Relaxed point defects in CuInSe2 (I-42d)

Each is one defect in a periodic cell, named by the atoms that it adds and removes. Nearby atoms may have rearranged, and its site needn't be the most stable one. Unless it was free, the lattice is the bulk crystal's, which may come from another functional.

One interstitial H atom (Cu12HIn12Se24, charge +1), loosely relaxed in r2SCAN:
49
Lattice="2.9021 -8.7064 -5.8347 2.9021 8.7064 -5.8347 8.7064 -2.9021 5.8347" pbc="T T T"
Cu 5.795 -2.913 -8.806
In 8.801 -0.093 -8.669
Cu 5.47 3.265 -8.451
Se 4.331 -4.16 -7.342
Se 7.224 -1.649 -7.318
Se 4.311 1.567 -7.304
In 5.91 -5.69 -5.968
Cu 2.921 -2.866 -5.875
Cu 8.697 -2.909 -5.862
In 5.825 0.003 -5.84
In 11.605 -0.026 -5.848
Se 4.365 -7.47 -4.633
Se 13.215 -4.368 -4.417
Se 7.437 -4.338 -4.368
Se 9.966 -1.454 -4.411
Se 4.176 -1.435 -4.409
Se 7.441 1.454 -4.404
Se 4.175 4.346 -4.417
H 3.606 -6.502 -3.669
In 11.575 -2.929 -2.98
Cu 2.91 0.03 -2.96
In 5.822 2.917 -2.969
Cu 8.725 -5.81 -2.947
In 5.797 -2.863 -2.947
Cu 8.71 0.003 -2.945
Se 10.132 -10.323 -1.516
Se 7.28 -7.078 -1.477
Se 10.146 -4.523 -1.485
Se 1.468 -1.286 -1.525
Se 7.258 -1.266 -1.488
Se 4.373 1.288 -1.51
Se 10.154 1.281 -1.496
Se 7.251 4.534 -1.495
Se 4.379 -4.496 -1.447
In 8.692 2.898 -0.05
Cu 11.527 5.723 -0.122
Cu 5.823 -5.827 -0.02
In 2.879 -2.882 -0.005
In 8.71 -2.885 -0.032
Cu 5.816 0.018 -0.038
Cu 11.6 0.008 -0.036
Se 10.306 -7.208 1.396
Se 7.078 -4.343 1.408
Se 4.541 -1.446 1.409
Se 10.329 -1.436 1.425
Se 7.081 1.457 1.421
In 8.667 -5.783 2.885
Cu 5.794 -2.912 2.866
In 8.697 0.001 2.87

One interstitial H atom (Cu12HIn12Se24, charge -1), loosely relaxed in r2SCAN:
49
Lattice="2.9021 -8.7064 -5.8347 2.9021 8.7064 -5.8347 8.7064 -2.9021 5.8347" pbc="T T T"
Cu 5.81 -2.844 -8.75
Se 7.314 -1.637 -7.27
Se 4.384 1.617 -7.292
Se 4.41 -4.127 -7.219
Cu 8.801 -2.966 -5.865
In 5.822 -5.789 -5.814
Cu 2.9 -2.881 -5.83
In 5.824 -0.016 -5.841
Cu 8.678 2.895 -5.797
In 5.767 5.774 -5.804
Se 4.211 -7.253 -4.375
Se 7.424 -4.314 -4.367
Se 13.292 -4.233 -4.382
Se 10.033 -1.454 -4.424
Se 4.177 -1.435 -4.371
Se 7.391 1.451 -4.356
Se 4.17 4.327 -4.339
Cu 8.715 -0.029 -2.983
In 5.827 -8.708 -2.909
Cu 2.915 -5.803 -2.93
Cu 8.621 -5.78 -2.869
In 5.783 -2.895 -2.918
In 11.624 -2.883 -2.923
Cu 2.872 -0.036 -2.901
In 5.848 2.949 -2.836
Cu 8.753 5.818 -2.808
Se 10.292 -10.176 -1.596
Se 10.159 -4.524 -1.485
Se 7.248 -1.276 -1.48
Se 10.194 1.218 -1.549
Se 4.312 1.292 -1.487
Se 7.23 -7.092 -1.406
Se 4.347 -4.523 -1.449
Se 1.432 -1.308 -1.446
Se 7.413 4.41 -1.349
Cu 11.6 -11.502 -0.079
In 8.783 -8.733 -0.056
In 8.688 -2.922 -0.02
Cu 5.701 -0.063 -0.041
Cu 11.604 -0.023 -0.006
In 8.867 2.652 0.254
Se 10.336 -7.248 1.448
Se 10.345 -1.543 1.416
Se 6.816 1.448 1.441
Se 7.063 -4.34 1.464
Se 4.511 -1.518 1.488
H 9.765 1.474 1.459
In 8.861 0.273 2.655
In 8.69 -5.81 2.897

One interstitial H atom (Cu12HIn12Se24, atomic moments summing to 0.8 μB), loosely relaxed in r2SCAN:
49
Lattice="2.9021 -8.7064 -5.8347 2.9021 8.7064 -5.8347 8.7064 -2.9021 5.8347" pbc="T T T"
Cu 5.803 -2.856 -8.762
Se 7.298 -1.63 -7.28
Se 4.362 1.631 -7.281
Se 4.402 -4.113 -7.221
Cu 8.79 -2.957 -5.875
In 5.817 -5.793 -5.815
Cu 2.897 -2.873 -5.807
In 5.821 -0.005 -5.839
Cu 8.689 2.898 -5.806
In 5.776 5.776 -5.809
Se 4.207 -7.245 -4.373
Se 7.434 -4.318 -4.381
Se 13.298 -4.234 -4.386
Se 10.031 -1.459 -4.428
Se 4.196 -1.441 -4.359
Se 7.409 1.453 -4.362
Se 4.176 4.323 -4.342
Cu 8.716 -0.034 -2.987
In 5.824 -8.703 -2.914
Cu 2.914 -5.802 -2.922
Cu 8.625 -5.784 -2.887
In 5.795 -2.91 -2.907
In 11.625 -2.882 -2.923
Cu 2.876 -0.042 -2.891
In 5.858 2.943 -2.844
Cu 8.764 5.824 -2.823
Se 10.292 -10.183 -1.591
Se 10.16 -4.536 -1.49
Se 7.254 -1.277 -1.475
Se 10.179 1.226 -1.544
Se 4.326 1.287 -1.484
Se 7.239 -7.097 -1.414
Se 4.348 -4.529 -1.448
Se 1.432 -1.314 -1.443
Se 7.405 4.431 -1.365
Cu 11.614 -11.497 -0.077
In 8.782 -8.735 -0.054
In 8.686 -2.934 -0.015
Cu 5.715 -0.058 -0.027
Cu 11.568 -0.02 0.014
In 8.852 2.697 0.224
Se 10.34 -1.557 1.432
Se 6.827 1.454 1.432
Se 10.333 -7.254 1.454
Se 7.065 -4.346 1.462
Se 4.512 -1.514 1.49
H 9.746 1.465 1.461
In 8.848 0.249 2.682
In 8.692 -5.808 2.897

One interstitial Ag atom (AgCu12In12Se24, charge +1), relaxed in r2SCAN:
49
Lattice="2.9021 -8.7064 -5.8347 2.9021 8.7064 -5.8347 8.7064 -2.9021 5.8347" pbc="T T T"
Cu 5.882 -2.806 -8.684
Se 4.405 1.624 -7.351
Se 4.343 -4.206 -7.278
Se 7.292 -1.561 -7.268
Cu 2.992 2.864 -5.928
In 5.843 -5.8 -5.827
Cu 8.702 -2.873 -5.816
In 5.808 0.031 -5.82
In 11.577 0.034 -5.799
Se 4.195 -7.238 -4.394
Se 7.453 -4.344 -4.385
Se 13.219 -4.326 -4.409
Se 9.989 -1.452 -4.365
Se 4.192 -1.439 -4.394
Se 7.471 1.461 -4.402
Se 4.333 4.392 -4.413
Cu 2.934 -5.76 -2.958
In 5.824 -8.67 -2.932
Cu 8.725 -5.799 -2.934
In 5.831 -2.883 -2.944
In 11.605 -2.895 -2.908
Cu 2.934 0.009 -2.927
Cu 8.707 -0.006 -2.933
In 5.836 2.852 -2.938
Se 7.272 -7.061 -1.468
Se 4.385 -4.509 -1.499
Se 10.158 -4.514 -1.473
Se 1.469 -1.254 -1.476
Se 7.26 -1.259 -1.471
Se 4.367 1.286 -1.473
Se 10.137 1.334 -1.507
Se 7.176 4.604 -1.536
Se 10.076 -10.4 -1.378
In 2.998 -2.835 -0.067
In 8.589 3.024 -0.116
Cu 5.824 -5.774 -0.025
Cu 11.609 -5.766 -0.016
In 8.7 -2.892 -0.029
Cu 0.044 0.002 0.001
Cu 5.826 0.029 -0.012
Se 10.345 -7.232 1.433
Se 7.096 -4.341 1.444
Se 4.556 -1.405 1.45
Se 10.314 -1.458 1.473
Ag 10.298 1.45 1.465
Se 7.095 1.456 1.452
In 8.741 -5.772 2.891
Cu 5.803 -2.897 2.871
In 8.579 -0.114 3.039

One interstitial Ag atom (AgCu12In12Se24, charge -1), loosely relaxed in r2SCAN:
49
Lattice="2.9021 -8.7064 -5.8347 2.9021 8.7064 -5.8347 8.7064 -2.9021 5.8347" pbc="T T T"
Cu 5.772 -2.985 -8.693
Se 7.252 -1.576 -7.304
Se 4.377 1.691 -7.34
Se 4.357 -4.158 -7.16
In 5.854 -5.74 -5.864
In 5.775 0.039 -5.863
Cu 2.912 -2.821 -5.809
Cu 8.694 -2.839 -5.83
Cu 3.062 -8.722 -5.725
Se 4.281 -7.203 -4.353
Se 7.487 -4.329 -4.364
Se 4.214 -1.412 -4.359
Se 9.977 -1.411 -4.355
Se 7.424 1.473 -4.423
Se 4.233 4.391 -4.386
Se 13.307 -4.345 -4.324
In 5.845 -2.883 -2.973
In 5.835 -8.678 -2.887
Cu 2.939 -5.768 -2.944
Cu 8.763 -5.7 -2.866
In 11.638 -2.858 -2.938
Cu 8.697 0.057 -2.933
In 5.792 2.868 -2.933
Cu 8.734 5.756 -2.934
Cu 3.019 0.004 -2.833
Se 7.337 -7.075 -1.475
Se 4.393 -4.494 -1.488
Se 1.482 -1.263 -1.466
Se 7.261 -1.258 -1.517
Se 10.146 1.369 -1.487
Se 7.172 4.596 -1.55
Se 10.206 -4.455 -1.44
Se 4.425 1.282 -1.393
Se 10.077 -10.5 -1.165
Cu 5.827 -5.836 -0.061
In 8.729 3.111 -0.087
In 8.743 -8.69 0.036
In 2.937 -2.881 -0.023
In 8.787 -2.804 0.013
Cu 11.603 0.11 -0.015
Cu 5.929 0.041 0.066
Se 7.11 -4.413 1.399
Se 10.608 -1.506 1.423
Se 4.525 -1.421 1.45
Se 7.134 1.721 1.393
Se 10.365 -7.211 1.458
Ag 9.68 0.942 2.044
In 7.649 -1.034 2.119
In 8.743 -5.778 2.893

One interstitial Ag atom (AgCu12In12Se24, atomic moments summing to 0.7 μB), loosely relaxed in r2SCAN:
49
Lattice="2.9021 -8.7064 -5.8347 2.9021 8.7064 -5.8347 8.7064 -2.9021 5.8347" pbc="T T T"
Cu 5.792 -2.936 -8.71
Se 7.266 -1.57 -7.302
Se 4.351 1.691 -7.29
Se 4.415 -4.134 -7.143
Cu 8.712 -2.858 -5.852
In 5.803 0.043 -5.854
In 5.869 -5.76 -5.846
Cu 2.948 -2.846 -5.775
Cu 3.063 -8.721 -5.743
Se 4.254 -7.193 -4.35
Se 7.478 -4.31 -4.367
Se 13.298 -4.329 -4.357
Se 4.213 -1.384 -4.351
Se 9.988 -1.421 -4.374
Se 7.444 1.48 -4.406
Se 4.206 4.36 -4.38
In 5.826 -2.879 -2.963
In 5.82 -8.655 -2.885
Cu 2.923 -5.773 -2.912
Cu 8.713 -5.724 -2.885
In 11.659 -2.844 -2.946
Cu 2.977 0.024 -2.852
Cu 8.713 0.039 -2.94
In 5.806 2.875 -2.925
Se 7.212 4.6 -1.56
Se 7.308 -7.052 -1.456
Se 10.278 -4.554 -1.508
Se 4.391 -4.492 -1.481
Se 1.491 -1.271 -1.458
Se 7.299 -1.289 -1.496
Se 10.149 1.352 -1.49
Se 4.428 1.27 -1.407
Se 10.128 -10.436 -1.211
In 8.807 -2.959 -0.127
In 8.735 3.088 -0.107
In 8.729 -8.662 0.032
Cu 5.825 -5.785 -0.026
In 2.921 -2.914 -0.017
Cu 11.528 0.052 0.032
Cu 5.943 -0.008 0.068
Se 7.133 -4.349 1.412
Se 10.387 -1.547 1.444
Se 4.491 -1.418 1.449
Se 7.113 1.681 1.395
Se 10.365 -7.217 1.466
In 7.681 -0.949 2.147
Ag 9.719 1.018 2.081
In 8.749 -5.775 2.901
Cu 5.861 -2.863 2.892

One interstitial Li atom (Cu12In12LiSe24, charge -1), relaxed in r2SCAN:
49
Lattice="2.9021 -8.7064 -5.8347 2.9021 8.7064 -5.8347 8.7064 -2.9021 5.8347" pbc="T T T"
Cu 5.917 -3.061 -8.536
Se 4.275 -4.357 -7.342
Se 4.337 1.674 -7.32
Se 7.28 -1.573 -7.234
Se 12.706 -2.358 -6.77
In 5.799 -5.793 -5.879
Cu 2.982 -2.946 -5.891
In 5.772 0.046 -5.854
Cu 8.71 -2.903 -5.768
In 11.647 -0.18 -5.782
Cu 3.092 8.521 -5.642
Se 4.165 4.383 -4.465
Se 7.433 -4.393 -4.363
Se 4.182 -1.445 -4.402
Se 7.441 1.48 -4.429
Se 4.263 -7.272 -4.327
Se 13.346 -4.504 -4.152
Se 9.926 -1.46 -4.248
Cu 8.822 -5.857 -2.974
Cu 2.87 0.052 -3.007
In 5.696 2.824 -3.013
In 5.883 -8.709 -2.874
Cu 2.943 -5.785 -2.911
In 5.843 -2.876 -2.949
In 11.646 -2.944 -2.909
Cu 8.678 0.088 -2.859
Se 6.962 4.701 -1.797
Se 4.43 -4.528 -1.461
Se 1.529 -1.298 -1.478
Se 4.333 1.251 -1.489
Se 10.07 1.497 -1.452
Se 7.412 -7.144 -1.443
Se 10.186 -4.541 -1.448
Se 7.253 -1.254 -1.443
In 8.67 3.526 -0.242
Cu 11.529 0.059 -0.091
Cu 5.929 -5.811 -0.037
In 3.018 -2.868 0.013
In 8.816 -2.828 -0.029
Cu 5.961 0.227 0.006
Se 7.325 1.805 1.201
Se 10.372 -7.295 1.418
Se 7.188 -4.332 1.411
Se 4.645 -1.301 1.389
Se 10.278 -1.327 1.48
Li 9.918 1.384 1.637
Cu 5.858 -2.846 2.776
In 8.781 -5.823 2.888
In 7.896 -0.388 2.991

One interstitial Li atom (Cu12In12LiSe24, atomic moments summing to 0.7 μB), relaxed in r2SCAN:
49
Lattice="2.9021 -8.7064 -5.8347 2.9021 8.7064 -5.8347 8.7064 -2.9021 5.8347" pbc="T T T"
Cu 5.835 -0.092 -11.579
Cu 5.897 -2.886 -8.697
Se 4.378 1.624 -7.351
Se 4.37 -4.244 -7.332
Se 7.269 -1.573 -7.268
Cu 2.941 -2.923 -5.876
In 5.834 -5.811 -5.837
Cu 8.651 -2.884 -5.78
In 5.789 0.025 -5.829
In 11.553 -0.007 -5.76
Se 4.2 -7.259 -4.381
Se 7.459 -4.401 -4.353
Se 13.195 -4.444 -4.353
Se 4.192 -1.469 -4.39
Se 7.431 1.471 -4.376
Se 4.192 4.369 -4.441
Se 9.944 -1.471 -4.315
In 5.828 -8.688 -2.908
Cu 8.775 -5.875 -2.93
Cu 2.931 -5.774 -2.941
In 5.836 -2.909 -2.932
In 11.607 -2.934 -2.913
Cu 2.929 -0.002 -2.945
Cu 8.694 0.03 -2.885
In 5.76 2.881 -2.95
Se 7.065 4.709 -1.643
Se 4.365 -4.518 -1.46
Se 10.163 -4.539 -1.45
Se 1.462 -1.253 -1.472
Se 4.37 1.263 -1.462
Se 7.281 -7.079 -1.443
Se 7.262 -1.274 -1.449
Se 10.147 1.34 -1.447
Se 9.996 -10.535 -1.241
In 8.499 3.089 -0.194
Cu 11.633 -0.039 -0.088
Cu 5.823 -5.784 0.002
In 8.745 -2.875 -0.011
In 2.952 -2.843 -0.028
Cu 5.882 0.072 0.02
Se 10.349 -7.245 1.437
Se 7.116 -4.334 1.445
Se 4.555 -1.371 1.421
Se 10.345 -1.416 1.47
Se 7.227 1.444 1.474
Li 10.233 1.446 1.49
Cu 5.798 -2.878 2.832
In 8.734 -5.798 2.91
In 8.519 -0.233 3.103

One interstitial Li atom (Cu32In32LiSe64, charge +1), relaxed in r2SCAN:
129
Lattice="11.6086 11.6086 0 -11.6086 11.6086 0 0 11.6086 11.6693" pbc="T T T"
Cu 0.014 0.035 0.002
Cu -5.807 5.808 0.001
In 2.907 8.684 -0.001
Cu -5.818 11.574 -0.001
Cu 0.019 11.58 0
Cu 5.785 11.64 0.005
In 2.882 14.523 0.004
In 2.884 20.297 -0.001
Se -1.281 10.148 1.446
Se 4.527 10.158 1.439
Se -7.075 15.966 1.447
Se -1.363 15.959 1.423
Se -4.451 18.862 1.434
Se -1.279 4.358 1.451
Se -4.532 7.256 1.468
Se 1.279 7.252 1.464
Se -7.102 10.141 1.455
Se -4.566 13.007 1.504
Se -10.32 13.081 1.472
Se 1.27 13.059 1.456
Se 7.078 13.075 1.468
Se 4.517 15.971 1.451
Se 1.259 18.864 1.468
Se -1.25 21.824 1.489
Cu -0.003 2.914 2.92
Cu -0.004 8.7 2.914
Cu 5.811 8.7 2.891
In -2.899 11.56 2.938
In 2.902 11.601 2.906
In 8.701 11.648 2.942
Cu -5.829 14.502 2.92
Cu -0.021 14.508 2.895
Cu 5.794 14.521 2.918
In -8.704 17.405 2.913
In 2.896 17.412 2.915
In 8.705 17.408 2.915
Cu 0.009 20.327 2.925
Cu 5.794 20.307 2.92
In 2.901 23.212 2.916
In -2.902 17.404 3.062
Se -1.456 7.431 4.375
Se -4.368 9.966 4.393
Se 1.448 9.986 4.367
Se -7.265 13.23 4.383
Se -1.471 13.239 4.358
Se 4.349 13.229 4.367
Se -10.156 15.794 4.379
Se -4.394 15.769 4.407
Se 1.427 15.791 4.353
Se 7.253 15.791 4.377
Se -7.242 19.035 4.356
Se 4.344 19.035 4.379
Se -1.423 19.056 4.405
Se -4.342 21.584 4.354
Se 1.452 21.601 4.385
Se -1.444 24.864 4.394
Cu 2.913 8.704 5.814
In -0.001 11.622 5.806
In 5.791 11.577 5.804
Cu -2.9 14.508 5.841
Cu 2.888 14.512 5.809
Cu 8.707 14.526 5.845
In 5.806 17.411 5.828
In 11.593 17.407 5.826
Cu -2.907 20.317 5.84
Cu 2.907 20.318 5.838
Cu 8.707 20.305 5.844
In -0.005 23.214 5.84
In 5.796 23.212 5.839
Cu 2.9 26.122 5.839
In -5.837 17.416 5.862
In 0.018 17.398 5.86
Se -1.632 10.183 7.282
Se -4.192 13.071 7.285
Se 1.621 13.062 7.274
Se -7.449 15.963 7.316
Se -1.627 15.963 7.301
Se 4.158 15.971 7.279
Se -9.972 18.856 7.267
Se -4.187 18.866 7.286
Se 1.636 18.868 7.293
Se 7.425 18.858 7.298
Se -7.433 21.765 7.293
Se -1.619 21.757 7.297
Se 4.174 21.771 7.306
Se -4.18 24.644 7.258
Se 1.623 24.671 7.288
Se -1.628 27.584 7.315
In 0.068 8.778 8.667
Cu -2.9 11.635 8.741
Cu 2.893 11.607 8.74
In 5.727 14.419 8.656
In 0.005 14.505 8.747
In -5.812 20.308 8.749
In 5.798 20.308 8.743
Cu -2.917 23.192 8.736
In 0.005 26.122 8.743
Cu -2.908 17.413 8.751
Cu 2.905 17.413 8.759
In 0.003 20.303 8.755
Cu 2.896 23.22 8.755
In 5.8 26.12 8.76
Cu -2.912 29.024 8.786
Cu 2.882 29.022 8.767
Se -1.451 12.899 10.21
Se -4.358 16.143 10.211
Se 1.451 16.137 10.207
Se -7.264 18.692 10.212
Se -1.453 18.686 10.208
Se 4.374 18.681 10.213
Se -4.36 21.928 10.207
Se 1.464 21.921 10.209
Se -10.159 21.956 10.22
Se 7.22 21.995 10.183
Se -1.421 24.443 10.175
Se -7.266 24.478 10.219
Se 4.331 24.516 10.213
Se -4.368 27.634 10.177
Se 1.419 27.757 10.222
Se -1.449 30.409 10.184
Cu -5.783 28.995 11.647
In -2.907 14.516 11.667
In 2.903 14.517 11.664
Cu 0.003 17.411 11.667
In -2.91 20.299 11.665
In 8.723 20.485 11.662
In -2.934 25.932 11.655
Li -2.918 29.016 11.654
Cu -0.039 29.05 11.663

One interstitial Ni atom (Cu12In12NiSe24), loosely relaxed in r2SCAN:
49
Lattice="2.9021 -8.7064 -5.8347 2.9021 8.7064 -5.8347 8.7064 -2.9021 5.8347" pbc="T T T"
Cu 5.812 -2.897 -8.75
Cu 5.805 2.895 -8.738
Se 7.265 -1.614 -7.293
Se 4.336 1.667 -7.267
Se 4.422 -4.156 -7.221
Cu 8.724 -2.917 -5.87
In 5.799 0.021 -5.86
Cu 2.933 -8.683 -5.818
In 5.852 -5.82 -5.804
Cu 2.925 -2.897 -5.803
Se 4.209 -7.252 -4.361
Se 7.458 -4.342 -4.379
Se 9.994 -1.472 -4.41
Se 4.184 -1.42 -4.384
Se 7.425 1.46 -4.403
Se 4.185 4.36 -4.376
Se 13.267 -4.301 -4.343
In 5.791 -2.908 -2.952
Cu 8.674 -0.033 -2.99
In 5.828 -8.723 -2.922
Cu 8.713 -5.739 -2.86
In 11.625 -2.857 -2.905
Cu 2.927 -0.001 -2.885
In 5.821 2.909 -2.922
Se 7.275 -7.092 -1.471
Se 4.357 -4.522 -1.469
Se 10.211 -4.526 -1.463
Se 1.455 -1.272 -1.46
Se 7.267 -1.319 -1.497
Se 10.12 1.248 -1.535
Se 4.37 1.282 -1.47
Se 7.295 4.522 -1.471
Se 10.169 -10.338 -1.443
In 8.717 -8.702 0.008
Cu 5.816 -5.812 -0.027
In 2.907 -2.905 -0.005
In 8.705 -2.942 -0.02
Cu 5.826 -0.05 -0.042
Cu 11.518 0.079 0.025
In 8.737 2.959 0.054
Ni 8.941 0.488 0.617
Se 7.092 -4.38 1.445
Se 4.539 -1.47 1.447
Se 10.307 -1.461 1.419
Se 6.977 1.438 1.435
Se 10.354 -7.262 1.452
In 8.729 -5.813 2.916
Cu 5.842 -2.905 2.901
In 8.705 0.062 3.059

One interstitial Ni atom (Cu12In12NiSe24, charge +1, atomic moments summing to 1 μB), relaxed in r2SCAN:
49
Lattice="2.9021 -8.7064 -5.8347 2.9021 8.7064 -5.8347 8.7064 -2.9021 5.8347" pbc="T T T"
Cu 5.867 -2.882 -8.764
Se 4.368 -4.164 -7.317
Se 7.285 -1.592 -7.307
Se 4.379 1.651 -7.315
Cu 8.731 -2.894 -5.859
In 5.825 -5.792 -5.831
In 5.809 0.015 -5.848
In 11.555 0.039 -5.828
Cu 2.937 2.906 -5.83
Se 4.171 -7.224 -4.404
Se 7.426 -4.313 -4.403
Se 13.244 -4.324 -4.375
Se 4.179 -1.469 -4.438
Se 9.976 -1.445 -4.384
Se 7.445 1.46 -4.403
Se 4.274 4.358 -4.378
Ni 2.033 3.603 -3.583
In 5.798 -8.662 -2.943
Cu 2.902 -5.766 -2.946
Cu 8.668 -5.757 -2.919
In 5.796 -2.89 -2.948
In 11.611 -2.865 -2.923
Cu 2.938 -0.049 -2.938
Cu 8.717 0.02 -2.936
In 5.874 2.865 -2.872
Cu 8.683 5.788 -2.923
Se 7.234 -7.048 -1.472
Se 4.345 -4.501 -1.486
Se 10.128 -4.476 -1.493
Se 1.426 -1.247 -1.489
Se 7.225 -1.235 -1.501
Se 4.322 1.283 -1.492
Se 10.168 1.281 -1.468
Se 10.095 -10.341 -1.434
Se 7.287 4.507 -1.436
In 8.648 -2.861 -0.052
In 2.934 -2.825 -0.074
Cu 11.606 -11.586 0
Cu 5.79 -5.765 -0.012
Cu 11.53 -5.762 -0.035
Cu 5.726 -0.03 -0.045
In 8.732 2.874 0.043
Se 10.317 -7.239 1.43
Se 7.076 -4.33 1.438
Se 6.937 1.499 1.384
Se 10.368 -1.485 1.459
Se 4.512 -1.446 1.47
In 8.695 -5.786 2.89
In 8.42 0.012 2.885

One interstitial Ni atom (Cu32In32NiSe64, charge +2), loosely relaxed in r2SCAN:
129
Lattice="11.6086 11.6086 0 -11.6086 11.6086 0 0 11.6086 11.6693" pbc="T T T"
Cu -5.773 5.798 -0.001
Cu 0.006 5.794 0.002
In -2.898 8.684 0.005
In 2.889 8.692 0.004
Cu -5.781 11.605 0.004
In 2.916 14.481 0.014
In 8.716 14.493 0.007
In -2.884 20.254 0.048
Cu 0.005 23.213 0.014
Cu 0.028 17.393 0.051
Se 4.503 10.176 1.439
Se 4.567 15.937 1.441
Se -4.684 18.913 1.417
Se -1.266 4.343 1.456
Se -4.515 7.245 1.475
Se 1.272 7.247 1.469
Se -1.268 10.145 1.451
Se -7.048 10.151 1.461
Se 1.281 13.041 1.464
Se 7.095 13.045 1.467
Se -10.331 13.053 1.476
Se -4.519 13.062 1.476
Se -7.094 15.937 1.455
Se -1.237 15.91 1.504
Se 1.378 18.841 1.48
Se -1.26 21.752 1.469
Ni -0.857 18.089 2.313
Cu -0.001 8.696 2.924
Cu 5.732 8.738 2.938
In -8.681 11.605 2.899
In -2.889 11.583 2.916
In 2.898 11.592 2.933
Cu -5.829 14.481 2.925
Cu 5.825 14.49 2.925
In -8.716 17.39 2.914
In -3.172 17.389 2.871
In 8.72 17.391 2.925
Cu 0.067 20.303 2.936
Cu 5.824 20.305 2.93
In -2.89 23.209 2.921
Cu 0.002 26.114 2.926
Cu 0.047 14.464 2.953
In 2.986 17.346 2.963
Se -1.445 7.418 4.383
Se -4.339 9.971 4.386
Se 1.449 9.97 4.385
Se -7.26 13.215 4.402
Se -1.446 13.213 4.383
Se 4.367 13.218 4.379
Se -4.397 15.743 4.427
Se -10.154 15.775 4.387
Se 1.488 15.752 4.397
Se 7.269 15.772 4.384
Se -7.279 19.026 4.388
Se -1.405 19.015 4.4
Se 4.383 19.025 4.396
Se -4.368 21.593 4.355
Se 1.493 21.588 4.377
Se -1.443 24.833 4.384
Cu -2.884 8.697 5.845
In 0 11.585 5.846
Cu -2.922 20.328 5.815
In -5.807 23.201 5.845
In 0.001 23.2 5.832
In 5.813 23.19 5.844
Cu -2.888 26.111 5.846
In 0 29.004 5.84
Cu -2.887 14.483 5.85
Cu 2.93 14.484 5.855
In -5.855 17.407 5.87
In 0.036 17.364 5.862
In 5.832 17.388 5.859
Cu -8.712 20.309 5.852
Cu 2.936 20.309 5.851
Cu 2.899 26.108 5.853
Se -1.625 10.15 7.315
Se -4.169 13.042 7.296
Se 1.63 13.046 7.292
Se -7.442 15.938 7.33
Se -1.622 15.946 7.306
Se 4.192 15.948 7.31
Se -9.977 18.849 7.297
Se -4.164 18.844 7.268
Se 1.645 18.859 7.29
Se 7.451 18.859 7.299
Se -1.614 21.736 7.287
Se -7.426 21.754 7.309
Se 4.194 21.758 7.318
Se 1.628 24.648 7.297
Se -4.166 24.654 7.289
Se -1.618 27.561 7.314
Cu 2.894 17.389 8.745
In -5.774 20.302 8.738
Cu -2.888 23.195 8.747
In -5.798 26.087 8.749
In 0.006 31.902 8.749
In 0.004 14.482 8.759
Cu -2.897 17.403 8.751
In 0.012 20.285 8.76
In 5.83 20.297 8.772
Cu -8.703 23.209 8.755
Cu 2.912 23.208 8.762
Cu 8.702 23.195 8.774
In 0.008 26.105 8.759
In 5.822 26.094 8.763
Cu -2.89 29.015 8.763
Cu 2.902 29.016 8.77
Se -1.45 12.867 10.22
Se -4.338 16.122 10.211
Se 1.449 16.123 10.211
Se -7.222 18.676 10.2
Se -1.448 18.675 10.213
Se 4.324 18.688 10.189
Se -10.166 21.944 10.208
Se -4.339 21.929 10.212
Se 1.449 21.931 10.205
Se 7.285 21.906 10.242
Se -7.248 24.478 10.217
Se -1.447 24.486 10.216
Se 4.365 24.478 10.217
Se 1.464 27.737 10.233
Se -4.368 27.756 10.203
Se -1.429 30.278 10.227
Cu 5.743 17.383 11.634
In -8.644 20.354 11.605
In -2.939 26.108 11.633
Cu 0.004 23.202 11.665
Cu 5.83 23.202 11.667
In -8.717 26.095 11.66

One interstitial O atom (Cu12In12OSe24, charge -2), loosely relaxed in r2SCAN:
49
Lattice="2.9021 -8.7064 -5.8347 2.9021 8.7064 -5.8347 8.7064 -2.9021 5.8347" pbc="T T T"
Cu 5.525 -3.136 -8.977
In 8.696 -0.093 -8.707
Cu 5.733 2.816 -8.683
Se 7.134 -1.736 -7.41
Se 4.233 1.704 -7.154
Se 4.36 -4.183 -7.084
Cu 8.718 -2.92 -5.997
In 5.787 -0.014 -5.931
In 5.849 -5.801 -5.76
Cu 2.879 -2.856 -5.752
Cu 8.675 2.879 -5.834
Se 9.983 -1.47 -4.49
Se 7.487 -4.303 -4.376
Se 13.258 -4.104 -4.379
Se 7.417 1.378 -4.423
Se 4.235 -7.254 -4.31
Se 4.209 -1.421 -4.35
Se 4.382 4.299 -4.323
Cu 8.715 -0.068 -3.011
Cu 8.653 -5.777 -2.852
In 5.832 -2.894 -2.946
In 11.611 -2.797 -2.912
Cu 2.885 -0.069 -2.856
In 5.966 2.886 -2.841
Se 10.291 -10.182 -1.594
Se 10.137 1.268 -1.624
Se 4.374 -4.53 -1.508
Se 10.192 -4.522 -1.481
Se 7.27 -1.284 -1.472
Se 4.325 1.312 -1.488
Se 7.23 -7.12 -1.439
Se 1.433 -1.324 -1.405
Se 7.433 4.446 -1.371
Cu 11.629 -11.444 -0.053
In 8.778 -8.734 -0.054
Cu 5.75 -0.017 -0.063
In 2.957 -2.934 0.014
In 8.706 -2.944 -0.022
In 8.891 2.735 0.24
Cu 11.324 0.253 0.252
Se 7.059 -4.356 1.426
Se 6.87 1.494 1.428
Se 10.338 -7.272 1.475
Se 10.31 -1.621 1.475
Se 4.559 -1.474 1.472
O 10.12 1.518 1.494
In 8.862 0.268 2.687
In 8.69 -5.806 2.882
Cu 5.872 -2.884 2.986
